Relaxed structures from a DFT study of H at the Σ9 (114)[1-10] symmetric tilt grain boundary in fcc Ir

They can include metastable forms and reference structures, such as a clean host or a free molecule. Learned potentials proposed many of the starting structures, and made any amorphous part.

A slab (HIr200), relaxed in r2SCAN with the first 36 atoms held:
201
Lattice="10.8752 0 0 5.4376 11.5349 0 0 0 35.73" pbc="T T F"
Ir 2.04 4.224 15.573
Ir 4.759 4.224 15.573
Ir 7.477 4.224 15.573
Ir 10.196 4.224 15.573
Ir 6.118 8.422 16.151
Ir 8.837 8.422 16.151
Ir 11.555 8.422 16.151
Ir 14.274 8.422 16.151
Ir 2.04 1.862 16.715
Ir 4.759 1.862 16.715
Ir 7.477 1.862 16.715
Ir 10.196 1.862 16.715
Ir 4.759 6.303 17.214
Ir 7.477 6.303 17.214
Ir 10.196 6.303 17.214
Ir 12.915 6.303 17.214
Ir 4.759 9.906 17.844
Ir 7.477 9.906 17.844
Ir 10.196 9.906 17.844
Ir 12.915 9.906 17.844
Ir 3.399 4.138 17.882
Ir 6.118 4.138 17.882
Ir 8.837 4.138 17.882
Ir 11.555 4.138 17.882
Ir 0.68 0.536 18.513
Ir 3.399 0.536 18.513
Ir 6.118 0.536 18.513
Ir 8.837 0.536 18.513
Ir 6.118 7.629 19.012
Ir 8.837 7.629 19.012
Ir 11.555 7.629 19.012
Ir 14.274 7.629 19.012
Ir 2.04 2.655 19.575
Ir 4.759 2.655 19.575
Ir 7.477 2.655 19.575
Ir 10.196 2.655 19.575
H 10.199 2.105 5.32
Ir 3.407 1.842 6.497
Ir 6.113 1.842 6.497
Ir 8.842 1.844 6.46
Ir 11.554 1.846 6.46
Ir 7.479 11.05 7.018
Ir 10.198 11.047 7.019
Ir 12.917 11.05 7.018
Ir 15.636 11.026 7.025
Ir 2.041 4.01 7.609
Ir 4.76 4.011 7.607
Ir 7.479 4.01 7.609
Ir 10.197 4.04 7.623
Ir 6.119 8.866 7.997
Ir 8.838 8.866 7.997
Ir 11.557 8.866 7.997
Ir 14.275 8.867 7.997
Ir 10.196 1.546 8.642
Ir 2.035 1.55 8.662
Ir 4.759 1.548 8.662
Ir 7.482 1.55 8.662
Ir 3.401 6.057 8.781
Ir 6.12 6.057 8.781
Ir 8.838 6.063 8.778
Ir 11.559 6.063 8.778
Ir 7.482 10.557 9.52
Ir 10.197 10.557 9.521
Ir 12.913 10.557 9.52
Ir 15.635 10.553 9.522
Ir 3.399 3.505 9.856
Ir 6.118 3.505 9.857
Ir 8.838 3.503 9.857
Ir 11.556 3.503 9.857
Ir 4.758 7.957 10.161
Ir 7.477 7.959 10.164
Ir 10.196 7.958 10.164
Ir 12.915 7.959 10.164
Ir 0.68 0.907 10.868
Ir 3.405 0.897 10.886
Ir 6.113 0.897 10.886
Ir 8.838 0.907 10.868
Ir 4.758 5.462 11.094
Ir 7.479 5.461 11.094
Ir 10.196 5.461 11.095
Ir 12.913 5.462 11.094
Ir 6.117 9.917 11.724
Ir 8.835 9.91 11.723
Ir 11.558 9.91 11.723
Ir 14.276 9.917 11.724
Ir 2.041 2.856 12.108
Ir 4.759 2.859 12.107
Ir 7.477 2.856 12.108
Ir 10.197 2.856 12.109
Ir 6.119 7.391 12.467
Ir 8.837 7.389 12.469
Ir 11.556 7.389 12.469
Ir 14.275 7.391 12.467
Ir 2.037 0.29 13.165
Ir 4.759 0.29 13.163
Ir 7.482 0.29 13.165
Ir 10.197 0.291 13.163
Ir 3.399 4.801 13.339
Ir 6.118 4.801 13.339
Ir 8.836 4.8 13.34
Ir 11.556 4.8 13.34
Ir 4.759 9.324 14.005
Ir 7.478 9.324 14.006
Ir 10.197 9.324 14.007
Ir 12.915 9.324 14.006
Ir 3.399 2.228 14.402
Ir 6.119 2.228 14.402
Ir 8.837 2.228 14.402
Ir 11.556 2.228 14.402
Ir 4.759 6.699 14.641
Ir 7.477 6.699 14.642
Ir 10.196 6.699 14.641
Ir 12.915 6.699 14.642
Ir 6.118 11.208 15.567
Ir 8.837 11.211 15.562
Ir 11.554 11.211 15.562
Ir 14.272 11.208 15.568
Ir 4.758 5.44 20.16
Ir 7.477 5.439 20.16
Ir 10.195 5.44 20.161
Ir 12.914 5.439 20.16
Ir 6.118 9.987 20.154
Ir 8.836 9.987 20.154
Ir 11.555 9.987 20.154
Ir 14.274 9.987 20.154
Ir 0.681 0.93 21.085
Ir 3.399 0.93 21.085
Ir 6.118 0.93 21.085
Ir 8.837 0.93 21.085
Ir 4.759 7.993 21.326
Ir 7.478 7.993 21.326
Ir 10.196 7.993 21.326
Ir 12.915 7.993 21.326
Ir 3.4 3.555 21.722
Ir 6.118 3.555 21.722
Ir 8.837 3.555 21.722
Ir 11.556 3.555 21.722
Ir 7.477 10.567 22.387
Ir 10.196 10.567 22.387
Ir 12.915 10.567 22.387
Ir 15.634 10.567 22.386
Ir 3.4 6.055 22.559
Ir 6.119 6.055 22.559
Ir 8.838 6.055 22.56
Ir 11.556 6.055 22.559
Ir 2.04 1.621 23.258
Ir 4.759 1.621 23.258
Ir 7.478 1.621 23.258
Ir 10.197 1.621 23.258
Ir 6.119 8.621 23.618
Ir 8.837 8.621 23.618
Ir 11.556 8.621 23.618
Ir 14.275 8.621 23.618
Ir 2.04 4.145 24.004
Ir 4.759 4.146 24.004
Ir 7.478 4.145 24.004
Ir 10.197 4.145 24.004
Ir 6.118 11.228 24.632
Ir 8.837 11.228 24.632
Ir 11.556 11.227 24.632
Ir 14.274 11.228 24.632
Ir 4.76 6.668 24.852
Ir 7.478 6.668 24.852
Ir 10.197 6.668 24.852
Ir 12.916 6.668 24.852
Ir 3.399 2.189 25.564
Ir 6.118 2.189 25.564
Ir 8.837 2.189 25.564
Ir 11.556 2.189 25.564
Ir 4.759 9.273 25.868
Ir 7.478 9.273 25.868
Ir 10.197 9.273 25.868
Ir 12.916 9.273 25.868
Ir 3.401 4.787 26.21
Ir 6.119 4.787 26.21
Ir 8.838 4.787 26.21
Ir 11.557 4.787 26.21
Ir 2.042 0.29 26.946
Ir 4.761 0.29 26.946
Ir 7.479 0.29 26.946
Ir 10.198 0.29 26.946
Ir 6.119 7.313 27.064
Ir 8.837 7.313 27.064
Ir 11.556 7.313 27.064
Ir 14.275 7.313 27.064
Ir 2.041 3.093 27.729
Ir 4.76 3.093 27.729
Ir 7.479 3.093 27.729
Ir 10.197 3.093 27.729
Ir 6.12 9.777 28.119
Ir 8.838 9.777 28.119
Ir 11.557 9.777 28.119
Ir 14.276 9.777 28.119
Ir 3.401 5.278 28.711
Ir 6.12 5.278 28.711
Ir 8.839 5.278 28.711
Ir 11.558 5.278 28.711
Ir 4.76 7.608 29.227
Ir 7.479 7.608 29.227
Ir 10.198 7.608 29.227
Ir 12.917 7.608 29.227

A slab (HIr200), relaxed in r2SCAN with the first 36 atoms held:
201
Lattice="10.8752 0 0 5.4376 11.5349 0 0 0 35.73" pbc="T T F"
Ir 2.04 4.224 15.573
Ir 4.759 4.224 15.573
Ir 7.477 4.224 15.573
Ir 10.196 4.224 15.573
Ir 6.118 8.422 16.151
Ir 8.837 8.422 16.151
Ir 11.555 8.422 16.151
Ir 14.274 8.422 16.151
Ir 2.04 1.862 16.715
Ir 4.759 1.862 16.715
Ir 7.477 1.862 16.715
Ir 10.196 1.862 16.715
Ir 4.759 6.303 17.214
Ir 7.477 6.303 17.214
Ir 10.196 6.303 17.214
Ir 12.915 6.303 17.214
Ir 4.759 9.906 17.844
Ir 7.477 9.906 17.844
Ir 10.196 9.906 17.844
Ir 12.915 9.906 17.844
Ir 3.399 4.138 17.882
Ir 6.118 4.138 17.882
Ir 8.837 4.138 17.882
Ir 11.555 4.138 17.882
Ir 0.68 0.536 18.513
Ir 3.399 0.536 18.513
Ir 6.118 0.536 18.513
Ir 8.837 0.536 18.513
Ir 6.118 7.629 19.012
Ir 8.837 7.629 19.012
Ir 11.555 7.629 19.012
Ir 14.274 7.629 19.012
Ir 2.04 2.655 19.575
Ir 4.759 2.655 19.575
Ir 7.477 2.655 19.575
Ir 10.196 2.655 19.575
Ir 3.4 1.848 6.502
Ir 6.118 1.845 6.501
Ir 8.84 1.845 6.502
Ir 11.558 1.848 6.502
H 12.917 8.332 6.942
Ir 7.48 11.05 7.016
Ir 10.193 11.061 7.01
Ir 12.917 11.097 7.008
Ir 15.641 11.061 7.01
Ir 2.042 4.013 7.612
Ir 4.76 4.016 7.61
Ir 7.479 4.019 7.609
Ir 10.198 4.016 7.61
Ir 11.547 8.822 7.986
Ir 14.285 8.822 7.985
Ir 6.122 8.867 7.996
Ir 8.835 8.867 7.996
Ir 2.041 1.549 8.666
Ir 4.758 1.55 8.668
Ir 10.199 1.55 8.668
Ir 7.478 1.559 8.668
Ir 3.404 6.053 8.786
Ir 6.122 6.062 8.783
Ir 8.838 6.062 8.783
Ir 11.555 6.052 8.786
Ir 7.479 10.558 9.516
Ir 10.205 10.56 9.51
Ir 12.916 10.553 9.502
Ir 15.629 10.56 9.511
Ir 3.401 3.509 9.861
Ir 6.118 3.512 9.859
Ir 8.838 3.512 9.859
Ir 11.556 3.509 9.862
Ir 4.76 7.963 10.163
Ir 7.478 7.962 10.163
Ir 10.196 7.963 10.164
Ir 12.915 7.959 10.173
Ir 0.684 0.906 10.878
Ir 3.398 0.906 10.877
Ir 6.12 0.9 10.874
Ir 8.837 0.9 10.874
Ir 4.759 5.466 11.097
Ir 7.478 5.464 11.096
Ir 10.196 5.466 11.097
Ir 12.915 5.461 11.1
Ir 6.117 9.916 11.718
Ir 8.839 9.916 11.718
Ir 11.557 9.915 11.717
Ir 14.274 9.915 11.718
Ir 2.04 2.855 12.11
Ir 4.762 2.855 12.109
Ir 7.478 2.856 12.108
Ir 10.194 2.855 12.109
Ir 6.119 7.393 12.47
Ir 8.837 7.393 12.47
Ir 11.557 7.392 12.47
Ir 14.274 7.392 12.47
Ir 2.041 0.289 13.169
Ir 4.759 0.29 13.167
Ir 7.478 0.29 13.167
Ir 10.197 0.29 13.167
Ir 3.4 4.8 13.341
Ir 6.118 4.802 13.339
Ir 8.837 4.802 13.339
Ir 11.555 4.8 13.341
Ir 4.758 9.325 14.004
Ir 7.478 9.323 14.002
Ir 10.197 9.325 14.005
Ir 12.915 9.325 14.004
Ir 3.4 2.228 14.402
Ir 6.119 2.228 14.402
Ir 8.837 2.228 14.402
Ir 11.555 2.228 14.402
Ir 4.76 6.699 14.642
Ir 7.478 6.699 14.642
Ir 10.195 6.699 14.642
Ir 12.915 6.7 14.641
Ir 6.117 11.208 15.568
Ir 8.836 11.208 15.567
Ir 11.555 11.208 15.567
Ir 14.273 11.208 15.566
Ir 4.758 5.439 20.16
Ir 7.477 5.439 20.16
Ir 10.195 5.439 20.16
Ir 12.914 5.439 20.16
Ir 6.118 9.987 20.154
Ir 8.836 9.987 20.154
Ir 11.555 9.987 20.154
Ir 14.274 9.987 20.154
Ir 0.68 0.93 21.085
Ir 3.399 0.93 21.085
Ir 6.118 0.93 21.085
Ir 8.837 0.93 21.085
Ir 4.759 7.993 21.326
Ir 7.478 7.992 21.326
Ir 10.196 7.992 21.326
Ir 12.915 7.993 21.326
Ir 3.4 3.554 21.722
Ir 6.118 3.554 21.722
Ir 8.837 3.554 21.722
Ir 11.556 3.554 21.722
Ir 7.477 10.566 22.387
Ir 10.196 10.566 22.387
Ir 12.915 10.566 22.387
Ir 15.634 10.566 22.387
Ir 3.4 6.055 22.559
Ir 6.119 6.055 22.559
Ir 8.838 6.055 22.559
Ir 11.556 6.055 22.559
Ir 2.04 1.621 23.258
Ir 4.759 1.621 23.258
Ir 7.478 1.621 23.258
Ir 10.197 1.621 23.258
Ir 6.119 8.621 23.618
Ir 8.837 8.621 23.618
Ir 11.556 8.621 23.618
Ir 14.275 8.621 23.618
Ir 2.04 4.145 24.004
Ir 4.759 4.145 24.004
Ir 7.478 4.145 24.004
Ir 10.197 4.145 24.004
Ir 6.118 11.227 24.632
Ir 8.837 11.227 24.632
Ir 11.556 11.227 24.632
Ir 14.274 11.227 24.632
Ir 4.76 6.668 24.852
Ir 7.478 6.668 24.852
Ir 10.197 6.668 24.852
Ir 12.916 6.668 24.852
Ir 3.399 2.189 25.564
Ir 6.118 2.189 25.564
Ir 8.837 2.189 25.564
Ir 11.556 2.189 25.564
Ir 4.759 9.273 25.868
Ir 7.478 9.273 25.868
Ir 10.197 9.273 25.868
Ir 12.916 9.273 25.868
Ir 3.401 4.786 26.21
Ir 6.119 4.786 26.21
Ir 8.838 4.786 26.21
Ir 11.557 4.786 26.209
Ir 2.042 0.29 26.946
Ir 4.761 0.29 26.946
Ir 7.479 0.29 26.946
Ir 10.198 0.29 26.946
Ir 6.119 7.313 27.064
Ir 8.837 7.313 27.064
Ir 11.556 7.313 27.064
Ir 14.275 7.313 27.064
Ir 2.041 3.092 27.729
Ir 4.76 3.093 27.729
Ir 7.479 3.093 27.729
Ir 10.197 3.092 27.729
Ir 6.12 9.776 28.119
Ir 8.838 9.776 28.119
Ir 11.557 9.776 28.119
Ir 14.276 9.776 28.119
Ir 3.401 5.277 28.711
Ir 6.12 5.277 28.711
Ir 8.839 5.277 28.711
Ir 11.558 5.277 28.711
Ir 4.76 7.607 29.227
Ir 7.479 7.607 29.227
Ir 10.198 7.608 29.227
Ir 12.916 7.608 29.227

A slab (HIr200), relaxed in r2SCAN with the first 36 atoms held:
201
Lattice="10.8752 0 0 5.4376 11.5349 0 0 0 35.73" pbc="T T F"
Ir 2.04 4.224 15.573
Ir 4.759 4.224 15.573
Ir 7.477 4.224 15.573
Ir 10.196 4.224 15.573
Ir 6.118 8.422 16.151
Ir 8.837 8.422 16.151
Ir 11.555 8.422 16.151
Ir 14.274 8.422 16.151
Ir 2.04 1.862 16.715
Ir 4.759 1.862 16.715
Ir 7.477 1.862 16.715
Ir 10.196 1.862 16.715
Ir 4.759 6.303 17.214
Ir 7.477 6.303 17.214
Ir 10.196 6.303 17.214
Ir 12.915 6.303 17.214
Ir 4.759 9.906 17.844
Ir 7.477 9.906 17.844
Ir 10.196 9.906 17.844
Ir 12.915 9.906 17.844
Ir 3.399 4.138 17.882
Ir 6.118 4.138 17.882
Ir 8.837 4.138 17.882
Ir 11.555 4.138 17.882
Ir 0.68 0.536 18.513
Ir 3.399 0.536 18.513
Ir 6.118 0.536 18.513
Ir 8.837 0.536 18.513
Ir 6.118 7.629 19.012
Ir 8.837 7.629 19.012
Ir 11.555 7.629 19.012
Ir 14.274 7.629 19.012
Ir 2.04 2.655 19.575
Ir 4.759 2.655 19.575
Ir 7.477 2.655 19.575
Ir 10.196 2.655 19.575
Ir 3.4 1.843 6.5
Ir 6.119 1.843 6.5
Ir 8.838 1.843 6.5
Ir 11.557 1.843 6.5
Ir 7.479 11.048 7.017
Ir 10.198 11.047 7.017
Ir 12.917 11.047 7.017
Ir 15.635 11.048 7.017
Ir 2.041 4.011 7.609
Ir 4.76 4.011 7.609
Ir 7.479 4.011 7.609
Ir 10.197 4.011 7.609
Ir 6.119 8.863 7.998
Ir 8.838 8.863 7.998
Ir 11.557 8.863 7.998
Ir 14.275 8.863 7.998
Ir 2.04 1.548 8.663
Ir 4.759 1.548 8.663
Ir 7.478 1.548 8.663
Ir 10.197 1.548 8.663
Ir 3.401 6.06 8.781
Ir 6.12 6.06 8.781
Ir 8.839 6.06 8.781
Ir 11.557 6.06 8.781
Ir 7.479 10.556 9.518
Ir 10.197 10.556 9.518
Ir 12.916 10.556 9.518
Ir 15.635 10.556 9.518
Ir 3.4 3.508 9.86
Ir 6.118 3.508 9.86
Ir 8.837 3.508 9.86
Ir 11.556 3.508 9.86
Ir 4.758 7.959 10.163
Ir 7.477 7.959 10.163
Ir 10.196 7.959 10.163
Ir 12.915 7.959 10.164
Ir 0.681 0.903 10.875
Ir 3.4 0.903 10.875
Ir 6.119 0.903 10.875
Ir 8.838 0.903 10.875
Ir 4.758 5.462 11.095
Ir 7.477 5.462 11.095
Ir 10.196 5.462 11.095
Ir 12.915 5.462 11.095
Ir 6.118 9.915 11.723
Ir 8.837 9.915 11.724
Ir 11.556 9.915 11.723
Ir 14.275 9.915 11.723
Ir 2.04 2.856 12.109
Ir 4.759 2.856 12.109
Ir 7.478 2.856 12.109
Ir 10.197 2.856 12.109
Ir 6.118 7.391 12.469
Ir 8.837 7.391 12.469
Ir 11.556 7.391 12.469
Ir 14.275 7.391 12.469
Ir 2.04 0.29 13.168
Ir 4.759 0.29 13.168
Ir 7.478 0.29 13.168
Ir 10.197 0.29 13.168
Ir 3.399 4.801 13.34
Ir 6.118 4.801 13.339
Ir 8.836 4.801 13.34
Ir 11.555 4.801 13.34
Ir 4.759 9.324 14.005
Ir 7.478 9.324 14.005
Ir 10.197 9.324 14.005
Ir 12.915 9.324 14.005
Ir 3.4 2.228 14.401
Ir 6.118 2.228 14.401
Ir 8.837 2.228 14.402
Ir 11.556 2.228 14.402
Ir 4.759 6.699 14.642
Ir 7.477 6.699 14.642
Ir 10.196 6.699 14.642
Ir 12.915 6.699 14.642
Ir 6.117 11.208 15.567
Ir 8.836 11.208 15.567
Ir 11.555 11.208 15.567
Ir 14.273 11.208 15.567
Ir 4.758 5.443 20.162
Ir 7.476 5.438 20.158
Ir 10.196 5.439 20.161
Ir 12.915 5.438 20.158
Ir 6.117 9.986 20.153
Ir 8.835 9.987 20.155
Ir 11.556 9.987 20.155
Ir 14.274 9.986 20.153
Ir 0.681 0.93 21.084
Ir 3.401 0.93 21.084
Ir 6.117 0.93 21.084
Ir 8.837 0.93 21.084
Ir 4.759 7.996 21.329
Ir 7.477 7.993 21.326
Ir 10.197 7.992 21.327
Ir 12.916 7.993 21.326
Ir 3.401 3.556 21.721
Ir 6.118 3.556 21.721
Ir 8.837 3.555 21.721
Ir 11.556 3.555 21.721
Ir 7.48 10.566 22.381
Ir 10.196 10.569 22.388
Ir 12.913 10.566 22.381
Ir 15.634 10.567 22.387
Ir 3.4 6.056 22.559
Ir 6.119 6.056 22.559
Ir 8.837 6.055 22.559
Ir 11.557 6.055 22.559
Ir 2.039 1.62 23.259
Ir 4.759 1.624 23.256
Ir 7.48 1.62 23.258
Ir 10.197 1.619 23.258
Ir 6.118 8.625 23.623
Ir 8.837 8.623 23.618
Ir 11.557 8.622 23.619
Ir 14.276 8.625 23.623
Ir 2.038 4.144 24.006
Ir 4.759 4.145 24.005
Ir 7.48 4.144 24.006
Ir 10.197 4.145 24.006
Ir 6.12 11.229 24.627
Ir 8.837 11.227 24.628
Ir 11.556 11.227 24.628
Ir 14.274 11.228 24.627
Ir 7.475 6.67 24.848
Ir 12.92 6.67 24.848
Ir 4.76 6.667 24.851
Ir 10.197 6.668 24.851
Ir 3.401 2.188 25.562
Ir 6.117 2.188 25.562
Ir 8.833 2.197 25.553
Ir 11.56 2.197 25.553
Ir 4.76 9.298 25.885
Ir 7.477 9.276 25.869
Ir 10.197 9.273 25.867
Ir 12.917 9.276 25.869
Ir 3.398 4.788 26.211
Ir 6.122 4.788 26.21
Ir 8.842 4.79 26.211
Ir 11.554 4.79 26.211
Ir 2.054 0.286 26.938
Ir 4.761 0.291 26.943
Ir 7.469 0.286 26.938
Ir 10.198 0.295 27.008
Ir 6.118 7.315 27.061
Ir 8.837 7.315 27.06
Ir 11.558 7.315 27.06
Ir 14.276 7.315 27.061
Ir 2.05 3.098 27.728
Ir 4.76 3.092 27.726
Ir 7.47 3.098 27.729
Ir 10.198 3.066 27.747
Ir 6.13 9.765 28.129
Ir 8.841 9.775 28.12
Ir 11.555 9.774 28.121
Ir 14.267 9.764 28.129
H 10.199 1.365 28.39
Ir 3.404 5.279 28.712
Ir 6.119 5.279 28.712
Ir 8.842 5.281 28.707
Ir 11.557 5.281 28.707
Ir 4.76 7.604 29.227
Ir 7.482 7.599 29.228
Ir 10.198 7.61 29.225
Ir 12.914 7.6 29.228

A slab (HIr200), relaxed in r2SCAN with the first 36 atoms held:
201
Lattice="10.8752 0 0 5.4376 11.5349 0 0 0 35.73" pbc="T T F"
Ir 2.04 4.224 15.573
Ir 4.759 4.224 15.573
Ir 7.477 4.224 15.573
Ir 10.196 4.224 15.573
Ir 6.118 8.422 16.151
Ir 8.837 8.422 16.151
Ir 11.555 8.422 16.151
Ir 14.274 8.422 16.151
Ir 2.04 1.862 16.715
Ir 4.759 1.862 16.715
Ir 7.477 1.862 16.715
Ir 10.196 1.862 16.715
Ir 4.759 6.303 17.214
Ir 7.477 6.303 17.214
Ir 10.196 6.303 17.214
Ir 12.915 6.303 17.214
Ir 4.759 9.906 17.844
Ir 7.477 9.906 17.844
Ir 10.196 9.906 17.844
Ir 12.915 9.906 17.844
Ir 3.399 4.138 17.882
Ir 6.118 4.138 17.882
Ir 8.837 4.138 17.882
Ir 11.555 4.138 17.882
Ir 0.68 0.536 18.513
Ir 3.399 0.536 18.513
Ir 6.118 0.536 18.513
Ir 8.837 0.536 18.513
Ir 6.118 7.629 19.012
Ir 8.837 7.629 19.012
Ir 11.555 7.629 19.012
Ir 14.274 7.629 19.012
Ir 2.04 2.655 19.575
Ir 4.759 2.655 19.575
Ir 7.477 2.655 19.575
Ir 10.196 2.655 19.575
H 11.557 3.657 6.333
Ir 3.423 1.807 6.494
Ir 6.119 1.84 6.503
Ir 8.816 1.807 6.495
Ir 11.557 1.777 6.482
Ir 7.481 11.039 7.006
Ir 10.2 11.035 7.018
Ir 12.916 11.035 7.018
Ir 15.635 11.039 7.006
Ir 2.07 4.044 7.593
Ir 4.765 4.008 7.607
Ir 7.474 4.007 7.606
Ir 10.17 4.044 7.594
Ir 6.119 8.856 7.996
Ir 8.843 8.853 8
Ir 11.557 8.852 8
Ir 14.271 8.853 8
Ir 4.76 1.545 8.665
Ir 7.477 1.544 8.665
Ir 2.043 1.55 8.657
Ir 10.194 1.55 8.657
Ir 3.403 6.061 8.781
Ir 6.12 6.059 8.783
Ir 8.838 6.061 8.781
Ir 11.558 6.073 8.789
Ir 7.479 10.554 9.511
Ir 10.198 10.554 9.518
Ir 12.916 10.554 9.518
Ir 15.635 10.553 9.511
Ir 3.395 3.503 9.854
Ir 6.119 3.506 9.859
Ir 8.843 3.503 9.854
Ir 11.557 3.504 9.852
Ir 4.76 7.959 10.162
Ir 7.477 7.959 10.162
Ir 10.195 7.959 10.17
Ir 12.916 7.959 10.171
Ir 0.681 0.902 10.87
Ir 3.399 0.901 10.872
Ir 6.119 0.899 10.877
Ir 8.839 0.901 10.872
Ir 4.758 5.46 11.093
Ir 7.478 5.46 11.093
Ir 10.197 5.459 11.093
Ir 12.915 5.459 11.093
Ir 6.119 9.916 11.722
Ir 8.836 9.916 11.723
Ir 11.556 9.913 11.724
Ir 14.276 9.915 11.723
Ir 2.041 2.856 12.106
Ir 4.761 2.854 12.111
Ir 7.476 2.854 12.111
Ir 10.197 2.856 12.106
Ir 6.119 7.391 12.47
Ir 8.837 7.389 12.469
Ir 11.556 7.388 12.47
Ir 14.276 7.389 12.469
Ir 2.04 0.29 13.167
Ir 4.758 0.289 13.167
Ir 7.48 0.289 13.167
Ir 10.198 0.29 13.167
Ir 3.399 4.8 13.339
Ir 6.118 4.801 13.338
Ir 8.837 4.8 13.339
Ir 11.556 4.8 13.339
Ir 4.76 9.323 14.004
Ir 7.477 9.323 14.004
Ir 10.197 9.323 14.005
Ir 12.916 9.323 14.005
Ir 3.398 2.228 14.4
Ir 6.119 2.227 14.4
Ir 8.839 2.228 14.4
Ir 11.556 2.228 14.401
Ir 4.759 6.698 14.642
Ir 7.477 6.698 14.642
Ir 10.195 6.699 14.642
Ir 12.916 6.699 14.642
Ir 6.117 11.207 15.567
Ir 8.836 11.207 15.564
Ir 11.555 11.208 15.568
Ir 14.274 11.207 15.564
Ir 4.758 5.439 20.162
Ir 7.476 5.439 20.162
Ir 10.195 5.439 20.162
Ir 12.914 5.439 20.162
Ir 6.117 9.987 20.154
Ir 8.836 9.987 20.154
Ir 11.555 9.987 20.154
Ir 14.274 9.987 20.154
Ir 0.68 0.93 21.085
Ir 3.399 0.93 21.085
Ir 6.118 0.93 21.085
Ir 8.837 0.93 21.085
Ir 4.759 7.993 21.327
Ir 7.478 7.993 21.327
Ir 10.196 7.993 21.327
Ir 12.915 7.993 21.326
Ir 3.4 3.554 21.722
Ir 6.118 3.554 21.723
Ir 8.837 3.554 21.722
Ir 11.556 3.554 21.722
Ir 7.477 10.566 22.387
Ir 10.196 10.566 22.387
Ir 12.915 10.566 22.387
Ir 15.634 10.566 22.387
Ir 3.4 6.055 22.56
Ir 6.119 6.055 22.56
Ir 8.838 6.055 22.56
Ir 11.556 6.055 22.56
Ir 2.04 1.621 23.258
Ir 4.759 1.621 23.258
Ir 7.478 1.621 23.258
Ir 10.197 1.621 23.258
Ir 6.119 8.621 23.619
Ir 8.837 8.621 23.619
Ir 11.556 8.621 23.619
Ir 14.275 8.621 23.619
Ir 2.04 4.145 24.005
Ir 4.759 4.145 24.005
Ir 7.478 4.145 24.005
Ir 10.197 4.145 24.005
Ir 6.118 11.227 24.632
Ir 8.837 11.227 24.632
Ir 11.556 11.227 24.632
Ir 14.274 11.227 24.632
Ir 4.759 6.668 24.854
Ir 7.478 6.668 24.854
Ir 10.197 6.668 24.853
Ir 12.916 6.668 24.853
Ir 3.399 2.189 25.564
Ir 6.118 2.189 25.564
Ir 8.837 2.189 25.564
Ir 11.556 2.189 25.564
Ir 4.759 9.273 25.869
Ir 7.478 9.273 25.869
Ir 10.197 9.273 25.869
Ir 12.916 9.273 25.868
Ir 3.401 4.786 26.21
Ir 6.119 4.786 26.21
Ir 8.838 4.786 26.21
Ir 11.557 4.786 26.21
Ir 2.042 0.291 26.947
Ir 4.761 0.29 26.947
Ir 7.479 0.29 26.947
Ir 10.198 0.29 26.947
Ir 6.119 7.313 27.065
Ir 8.837 7.313 27.065
Ir 11.556 7.313 27.065
Ir 14.275 7.313 27.065
Ir 2.041 3.092 27.73
Ir 4.76 3.092 27.73
Ir 7.479 3.092 27.73
Ir 10.197 3.092 27.73
Ir 6.119 9.776 28.12
Ir 8.838 9.776 28.12
Ir 11.557 9.776 28.12
Ir 14.276 9.776 28.12
Ir 3.401 5.277 28.712
Ir 6.12 5.277 28.712
Ir 8.839 5.277 28.712
Ir 11.558 5.277 28.712
Ir 4.76 7.607 29.228
Ir 7.479 7.608 29.228
Ir 10.197 7.608 29.228
Ir 12.916 7.608 29.228
